Relaxed surfaces of Hg3Pd20P6 (Fm-3m)

Miller indices refer to the conventional cell with roughly a = 12.1 Å. A slab's termination, or an adsorbate's site, needn't be the most stable one. Unless it was free, the lattice is the bulk crystal's, which may come from another functional.

A (111) slab (6 Hg, 12 P and 40 Pd atoms), relaxed in r2SCAN with the first 29 atoms held:
58
Lattice="8.5545 0 0 -4.2772 7.4084 0 0 0 27.194" pbc="T T F"
Hg 0 0 5.481
Pd -1.405 2.493 6.02
Pd 1.405 2.493 6.02
Pd -2.821 4.945 6.02
Pd 2.821 4.945 6.02
Pd -1.416 7.379 6.02
Pd 1.416 7.379 6.02
Hg 0 4.939 6.099
Pd 4.277 2.469 6.922
P 2.308 1.333 7.757
P 6.246 1.333 7.757
P 4.277 4.743 7.757
Pd 0 1.634 8.356
Pd -2.862 6.591 8.356
Pd 2.862 6.591 8.356
Pd 4.277 0.138 8.582
Pd 2.258 3.635 8.582
Pd 6.296 3.635 8.582
Pd 2.288 1.321 10.195
Pd 6.267 1.321 10.195
Pd 4.277 4.767 10.195
Pd 0 3.249 10.484
Pd -1.464 5.784 10.484
Pd 1.464 5.784 10.484
P 4.277 0.175 11.005
P 2.29 3.617 11.005
P 6.264 3.617 11.005
Hg 0 0 11.129
Pd 4.277 2.469 11.819
Pd 2.811 0.063 12.874
Pd 5.743 0.063 12.874
Pd 1.46 2.403 12.874
Pd 7.094 2.403 12.874
Hg 0 4.939 12.891
Pd 2.926 4.942 12.874
Pd 5.628 4.942 12.874
Pd 0 0 13.928
Hg 4.277 2.469 14.605
P 0 2.301 14.743
P -2.285 6.258 14.743
P 2.285 6.258 14.743
Pd -1.515 4.064 15.288
Pd 1.515 4.064 15.288
Pd 0 6.688 15.288
Pd 1.991 1.149 15.564
Pd 6.564 1.149 15.564
Pd 4.277 5.11 15.564
Pd 0 2.278 17.172
Pd -2.304 6.269 17.172
Pd 2.304 6.269 17.172
Pd 4.277 0.772 17.594
Pd 2.807 3.318 17.594
Pd 5.747 3.318 17.594
Hg 0 4.939 17.783
P 1.976 1.141 17.974
P 6.578 1.141 17.974
P 4.277 5.126 17.974
Pd 0 0 18.644

A (111) slab with H added as an adsorbate (1 H, 6 Hg, 12 P and 40 Pd atoms), relaxed in r2SCAN with the first 29 atoms held:
59
Lattice="8.5545 0 0 -4.2772 7.4084 0 0 0 27.194" pbc="T T F"
Pd 0 0 6.064
P 1.979 1.142 6.731
P 6.576 1.142 6.731
P 4.277 5.124 6.731
Hg 0 4.939 6.893
Pd 4.277 0.772 7.138
Pd 2.807 3.318 7.138
Pd 5.747 3.318 7.138
Pd 0 2.281 7.527
Pd -2.302 6.268 7.527
Pd 2.302 6.268 7.527
Pd 1.993 1.151 9.14
Pd 6.562 1.151 9.14
Pd 4.277 5.107 9.14
Pd -1.464 4.094 9.429
Pd 1.464 4.094 9.429
Pd 0 6.629 9.429
P 0 2.295 9.949
P -2.29 6.261 9.949
P 2.29 6.261 9.949
Hg 4.277 2.469 10.073
Pd 0 0 10.764
Pd 2.813 0.066 11.819
Pd 5.741 0.066 11.819
Pd 1.464 2.403 11.819
Pd 7.091 2.403 11.819
Hg 0 4.939 11.819
Pd 2.928 4.939 11.819
Pd 5.627 4.939 11.819
Pd 4.277 2.471 12.875
Hg 4.277 7.397 13.559
P 4.277 0.164 13.704
P 2.291 3.617 13.716
P 6.263 3.617 13.716
Pd 0 3.262 14.165
Pd -1.482 5.791 14.169
Pd 1.482 5.791 14.169
Pd 2.287 1.316 14.49
Pd 6.267 1.316 14.49
Pd 4.277 4.767 14.511
Pd 4.277 0.114 16.101
Pd 2.282 3.607 16.13
Pd 6.272 3.607 16.13
Pd 0 1.634 16.287
Pd -2.856 6.571 16.341
Pd 2.856 6.571 16.341
P 2.277 1.313 16.916
P 6.278 1.313 16.916
P 4.277 4.714 16.971
Pd 4.277 2.418 17.862
Pd -1.398 2.474 18.664
Pd 1.398 2.474 18.664
Pd -2.815 4.936 18.694
Hg 0 4.91 18.68
Pd 2.815 4.936 18.694
Pd -1.41 7.365 18.681
Pd 1.41 7.365 18.681
H 4.277 0.956 19.193
Hg 4.277 7.391 19.176

A (111) slab with H added as an adsorbate (1 H, 6 Hg, 12 P and 40 Pd atoms), relaxed in r2SCAN with the first 29 atoms held:
59
Lattice="8.5545 0 0 -4.2772 7.4084 0 0 0 27.194" pbc="T T F"
Pd 0 0 6.064
P 1.979 1.142 6.731
P 6.576 1.142 6.731
P 4.277 5.124 6.731
Hg 0 4.939 6.893
Pd 4.277 0.772 7.138
Pd 2.807 3.318 7.138
Pd 5.747 3.318 7.138
Pd 0 2.281 7.527
Pd -2.302 6.268 7.527
Pd 2.302 6.268 7.527
Pd 1.993 1.151 9.14
Pd 6.562 1.151 9.14
Pd 4.277 5.107 9.14
Pd -1.464 4.094 9.429
Pd 1.464 4.094 9.429
Pd 0 6.629 9.429
P 0 2.295 9.949
P -2.29 6.261 9.949
P 2.29 6.261 9.949
Hg 4.277 2.469 10.073
Pd 0 0 10.764
Pd 2.813 0.066 11.819
Pd 5.741 0.066 11.819
Pd 1.464 2.403 11.819
Pd 7.091 2.403 11.819
Hg 0 4.939 11.819
Pd 2.928 4.939 11.819
Pd 5.627 4.939 11.819
Pd 4.278 2.47 12.884
Hg 4.271 7.405 13.561
P 4.28 0.172 13.712
P 2.289 3.621 13.712
P 6.266 3.618 13.709
Pd 0 3.248 14.162
Pd -1.464 5.785 14.162
Pd 1.477 5.792 14.181
Pd 2.285 1.319 14.489
Pd 6.267 1.326 14.505
Pd 4.282 4.765 14.505
Pd 4.27 0.118 16.126
Pd 2.237 3.639 16.126
Pd 6.327 3.653 16.112
Pd 0.031 1.677 16.337
Pd -2.81 6.597 16.337
Pd 2.915 6.622 16.302
P 2.312 1.335 16.93
P 6.252 1.338 16.928
P 4.285 4.746 16.928
Pd 4.287 2.475 17.76
Hg 0.003 4.941 18.48
Pd 2.815 4.955 18.644
Pd 1.421 7.369 18.644
Pd -1.401 2.5 18.659
Pd -2.812 4.945 18.659
Pd 2.85 0.028 18.754
Pd 1.449 2.454 18.754
Hg 4.238 7.386 19.188
H 2.399 1.385 19.739

A (111) slab with H added as an adsorbate (1 H, 6 Hg, 12 P and 40 Pd atoms), relaxed in r2SCAN with the first 29 atoms held:
59
Lattice="8.5545 0 0 -4.2772 7.4084 0 0 0 27.194" pbc="T T F"
Hg 0 0 5.481
Pd -1.405 2.493 6.02
Pd 1.405 2.493 6.02
Pd -2.821 4.945 6.02
Pd 2.821 4.945 6.02
Pd -1.416 7.379 6.02
Pd 1.416 7.379 6.02
Hg 0 4.939 6.099
Pd 4.277 2.469 6.922
P 2.308 1.333 7.757
P 6.246 1.333 7.757
P 4.277 4.743 7.757
Pd 0 1.634 8.356
Pd -2.862 6.591 8.356
Pd 2.862 6.591 8.356
Pd 4.277 0.138 8.582
Pd 2.258 3.635 8.582
Pd 6.296 3.635 8.582
Pd 2.288 1.321 10.195
Pd 6.267 1.321 10.195
Pd 4.277 4.767 10.195
Pd 0 3.249 10.484
Pd -1.464 5.784 10.484
Pd 1.464 5.784 10.484
P 4.277 0.175 11.005
P 2.29 3.617 11.005
P 6.264 3.617 11.005
Hg 0 0 11.129
Pd 4.277 2.469 11.819
Pd 2.801 0.066 12.862
Pd 5.739 0.065 12.866
Pd 1.451 2.406 12.877
Pd 7.09 2.406 12.866
Hg 0.004 4.937 12.884
Pd 2.919 4.948 12.877
Pd 5.621 4.95 12.862
Pd -4.275 7.407 13.925
Hg 4.271 2.473 14.61
P -2.286 6.259 14.739
P 0 2.284 14.754
P 2.299 6.266 14.754
Pd -1.502 4.058 15.242
Pd 0.012 6.68 15.242
Pd 1.524 4.059 15.291
Pd 6.558 1.153 15.511
Pd 1.986 1.148 15.557
Pd 4.276 5.114 15.557
Pd -2.22 6.221 17.122
Pd -0.037 2.238 17.201
Pd 2.32 6.322 17.201
Pd 4.294 0.827 17.485
Pd 5.708 3.276 17.485
Pd 2.764 3.343 17.63
Hg 0.079 4.893 17.755
P 2.012 1.125 17.945
P 4.309 5.103 17.945
P 6.568 1.147 18.257
Pd -4.178 7.351 18.602
H 6.284 1.311 19.647

A (111) slab with S added as an adsorbate (6 Hg, 12 P, 40 Pd and 1 S atoms), relaxed in r2SCAN with the first 29 atoms held:
59
Lattice="8.5545 0 0 -4.2772 7.4084 0 0 0 27.194" pbc="T T F"
Pd 0 0 6.064
P 1.979 1.142 6.731
P 6.576 1.142 6.731
P 4.277 5.124 6.731
Hg 0 4.939 6.893
Pd 4.277 0.772 7.138
Pd 2.807 3.318 7.138
Pd 5.747 3.318 7.138
Pd 0 2.281 7.527
Pd -2.302 6.268 7.527
Pd 2.302 6.268 7.527
Pd 1.993 1.151 9.14
Pd 6.562 1.151 9.14
Pd 4.277 5.107 9.14
Pd -1.464 4.094 9.429
Pd 1.464 4.094 9.429
Pd 0 6.629 9.429
P 0 2.295 9.949
P -2.29 6.261 9.949
P 2.29 6.261 9.949
Hg 4.277 2.469 10.073
Pd 0 0 10.764
Pd 2.813 0.066 11.819
Pd 5.741 0.066 11.819
Pd 1.464 2.403 11.819
Pd 7.091 2.403 11.819
Hg 0 4.939 11.819
Pd 2.928 4.939 11.819
Pd 5.627 4.939 11.819
Pd 4.277 2.471 12.886
Hg 0 0.015 13.569
P 4.277 0.185 13.718
P 2.283 3.622 13.701
P 6.272 3.622 13.701
Pd 0 3.235 14.181
Pd -1.465 5.791 14.162
Pd 1.465 5.791 14.162
Pd 2.293 1.337 14.52
Pd 6.262 1.337 14.52
Pd 4.277 4.763 14.491
Pd 4.277 0.097 16.117
Pd 2.217 3.673 16.124
Pd 6.338 3.673 16.124
Pd -2.868 6.631 16.296
Pd 2.868 6.631 16.296
Pd 0 1.69 16.391
P 2.301 1.346 16.943
P 6.253 1.346 16.943
P 4.277 4.786 16.902
Pd 4.277 2.49 17.698
Hg 0 5.021 17.938
Pd -2.834 4.955 18.622
Pd 2.834 4.955 18.622
Pd -1.436 2.6 18.671
Pd 1.436 2.6 18.671
Pd -1.424 7.403 18.65
Pd 1.424 7.403 18.65
Hg 4.277 7.005 19.682
S 0 1.943 20.385

A (111) slab with S added as an adsorbate (6 Hg, 12 P, 40 Pd and 1 S atoms), relaxed in r2SCAN with the first 29 atoms held:
59
Lattice="8.5545 0 0 -4.2772 7.4084 0 0 0 27.194" pbc="T T F"
Pd 0 0 6.064
P 1.979 1.142 6.731
P 6.576 1.142 6.731
P 4.277 5.124 6.731
Hg 0 4.939 6.893
Pd 4.277 0.772 7.138
Pd 2.807 3.318 7.138
Pd 5.747 3.318 7.138
Pd 0 2.281 7.527
Pd -2.302 6.268 7.527
Pd 2.302 6.268 7.527
Pd 1.993 1.151 9.14
Pd 6.562 1.151 9.14
Pd 4.277 5.107 9.14
Pd -1.464 4.094 9.429
Pd 1.464 4.094 9.429
Pd 0 6.629 9.429
P 0 2.295 9.949
P -2.29 6.261 9.949
P 2.29 6.261 9.949
Hg 4.277 2.469 10.073
Pd 0 0 10.764
Pd 2.813 0.066 11.819
Pd 5.741 0.066 11.819
Pd 1.464 2.403 11.819
Pd 7.091 2.403 11.819
Hg 0 4.939 11.819
Pd 2.928 4.939 11.819
Pd 5.627 4.939 11.819
Pd 4.277 2.47 12.88
Hg 4.252 7.394 13.57
P 4.283 0.18 13.716
P 2.298 3.619 13.716
P 6.27 3.62 13.716
Pd 0.008 3.248 14.157
Pd -1.46 5.792 14.157
Pd 1.48 5.793 14.176
Pd 2.278 1.315 14.477
Pd 6.251 1.343 14.52
Pd 4.288 4.742 14.52
Pd 4.264 0.118 16.13
Pd 2.234 3.634 16.13
Pd 6.393 3.691 16.12
Pd 0.044 1.662 16.33
Pd -2.815 6.615 16.33
Pd 2.931 6.631 16.287
P 2.326 1.343 16.945
P 6.288 1.336 16.94
P 4.301 4.778 16.94
Pd 4.331 2.501 17.722
Hg -0.011 4.933 18.19
Pd -1.366 2.5 18.646
Pd 2.783 4.95 18.601
Pd -2.795 4.975 18.646
Pd 1.401 7.343 18.601
Pd 2.927 0.024 18.729
Pd 1.484 2.523 18.729
Hg 3.899 7.19 19.661
S 1.626 0.939 20.451

A (111) slab with S added as an adsorbate (6 Hg, 12 P, 40 Pd and 1 S atoms), relaxed in r2SCAN with the first 29 atoms held:
59
Lattice="8.5545 0 0 -4.2772 7.4084 0 0 0 27.194" pbc="T T F"
Pd 0 0 6.064
P 1.979 1.142 6.731
P 6.576 1.142 6.731
P 4.277 5.124 6.731
Hg 0 4.939 6.893
Pd 4.277 0.772 7.138
Pd 2.807 3.318 7.138
Pd 5.747 3.318 7.138
Pd 0 2.281 7.527
Pd -2.302 6.268 7.527
Pd 2.302 6.268 7.527
Pd 1.993 1.151 9.14
Pd 6.562 1.151 9.14
Pd 4.277 5.107 9.14
Pd -1.464 4.094 9.429
Pd 1.464 4.094 9.429
Pd 0 6.629 9.429
P 0 2.295 9.949
P -2.29 6.261 9.949
P 2.29 6.261 9.949
Hg 4.277 2.469 10.073
Pd 0 0 10.764
Pd 2.813 0.066 11.819
Pd 5.741 0.066 11.819
Pd 1.464 2.403 11.819
Pd 7.091 2.403 11.819
Hg 0 4.939 11.819
Pd 2.928 4.939 11.819
Pd 5.627 4.939 11.819
Pd 4.271 2.465 12.876
Hg 8.543 0.009 13.565
P 4.252 0.179 13.697
P 2.296 3.63 13.692
P 6.258 3.595 13.689
Pd 0.01 3.266 14.19
Pd -1.469 5.77 14.191
Pd 1.454 5.803 14.175
Pd 2.266 1.34 14.505
Pd 6.241 1.29 14.504
Pd 4.292 4.773 14.486
Pd 4.221 0.181 16.113
Pd 6.26 3.558 16.088
Pd 2.315 3.677 16.092
Pd -0.049 1.609 16.315
Pd -2.856 6.618 16.328
Pd 2.855 6.525 16.361
P 6.215 1.247 16.987
P 2.221 1.42 17.004
P 4.355 4.747 16.96
Hg -0.107 4.96 17.007
Pd 4.284 2.467 17.78
Pd 1.283 2.893 18.551
Pd -2.612 4.951 18.598
Pd 2.824 0.082 18.69
Pd 7.108 2.406 18.683
Pd 1.305 7.173 18.653
Pd 3.187 5.036 18.906
Hg 0.093 0.112 19.218
S 0.954 5.005 19.659

A (111) slab with S added as an adsorbate (6 Hg, 12 P, 40 Pd and 1 S atoms), relaxed in r2SCAN with the first 29 atoms held:
59
Lattice="8.5545 0 0 -4.2772 7.4084 0 0 0 27.194" pbc="T T F"
Pd 0 0 6.064
P 1.979 1.142 6.731
P 6.576 1.142 6.731
P 4.277 5.124 6.731
Hg 0 4.939 6.893
Pd 4.277 0.772 7.138
Pd 2.807 3.318 7.138
Pd 5.747 3.318 7.138
Pd 0 2.281 7.527
Pd -2.302 6.268 7.527
Pd 2.302 6.268 7.527
Pd 1.993 1.151 9.14
Pd 6.562 1.151 9.14
Pd 4.277 5.107 9.14
Pd -1.464 4.094 9.429
Pd 1.464 4.094 9.429
Pd 0 6.629 9.429
P 0 2.295 9.949
P -2.29 6.261 9.949
P 2.29 6.261 9.949
Hg 4.277 2.469 10.073
Pd 0 0 10.764
Pd 2.813 0.066 11.819
Pd 5.741 0.066 11.819
Pd 1.464 2.403 11.819
Pd 7.091 2.403 11.819
Hg 0 4.939 11.819
Pd 2.928 4.939 11.819
Pd 5.627 4.939 11.819
Pd 4.242 2.465 12.866
Hg 4.273 7.364 13.573
P 4.275 0.192 13.726
P 6.239 3.558 13.715
P 2.301 3.659 13.689
Pd 0.005 3.302 14.134
Pd -1.506 5.805 14.176
Pd 1.555 5.85 14.276
Pd 6.267 1.244 14.429
Pd 2.21 1.375 14.474
Pd 4.307 4.742 14.494
Pd 4.108 0.261 16.097
Pd 6.193 3.378 16.089
Pd 2.353 3.741 16.123
Pd -0.124 1.615 16.249
Pd -3.124 6.603 16.309
Hg -0.135 4.891 16.508
Pd 2.453 6.868 16.778
P 2.091 1.493 16.884
P 4.428 4.63 16.946
Pd 4.131 2.432 17.821
P 5.221 0.292 18.285
Pd 2.809 0.08 18.532
Pd 6.848 1.892 18.518
Pd 1.08 2.812 18.515
Pd -2.401 4.867 18.524
Pd 3.112 4.941 18.712
Pd 0.477 5.582 19.029
Hg -4.139 7.335 19.094
S -0.766 3.701 19.79

A (111) slab (6 Hg, 12 P and 40 Pd atoms), relaxed in r2SCAN with the first 29 atoms held:
58
Lattice="8.5545 0 0 -4.2772 7.4084 0 0 0 27.194" pbc="T T F"
Pd 0 0 6.064
P 1.979 1.142 6.731
P 6.576 1.142 6.731
P 4.277 5.124 6.731
Hg 0 4.939 6.893
Pd 4.277 0.772 7.138
Pd 2.807 3.318 7.138
Pd 5.747 3.318 7.138
Pd 0 2.281 7.527
Pd -2.302 6.268 7.527
Pd 2.302 6.268 7.527
Pd 1.993 1.151 9.14
Pd 6.562 1.151 9.14
Pd 4.277 5.107 9.14
Pd -1.464 4.094 9.429
Pd 1.464 4.094 9.429
Pd 0 6.629 9.429
P 0 2.295 9.949
P -2.29 6.261 9.949
P 2.29 6.261 9.949
Hg 4.277 2.469 10.073
Pd 0 0 10.764
Pd 2.813 0.066 11.819
Pd 5.741 0.066 11.819
Pd 1.464 2.403 11.819
Pd 7.091 2.403 11.819
Hg 0 4.939 11.819
Pd 2.928 4.939 11.819
Pd 5.627 4.939 11.819
Pd 4.277 2.469 12.874
Hg 0 0.001 13.562
P 4.277 0.174 13.712
P 2.288 3.618 13.711
P 6.266 3.618 13.711
Pd 0 3.245 14.166
Pd -1.466 5.785 14.164
Pd 1.466 5.785 14.164
Pd 2.29 1.323 14.499
Pd 6.264 1.323 14.499
Pd 4.277 4.764 14.497
Pd 4.277 0.122 16.116
Pd 2.243 3.644 16.116
Pd 6.311 3.644 16.116
Pd 0 1.635 16.314
Pd -2.862 6.592 16.313
Pd 2.862 6.592 16.313
P 2.307 1.333 16.932
P 6.248 1.333 16.932
P 4.277 4.745 16.93
Pd 4.277 2.47 17.758
Hg 0 4.938 18.626
Pd -1.402 2.494 18.665
Pd 1.402 2.494 18.665
Pd -2.819 4.948 18.663
Pd 2.819 4.948 18.663
Pd -1.416 7.375 18.662
Pd 1.416 7.375 18.662
Hg 0 -0.001 19.168
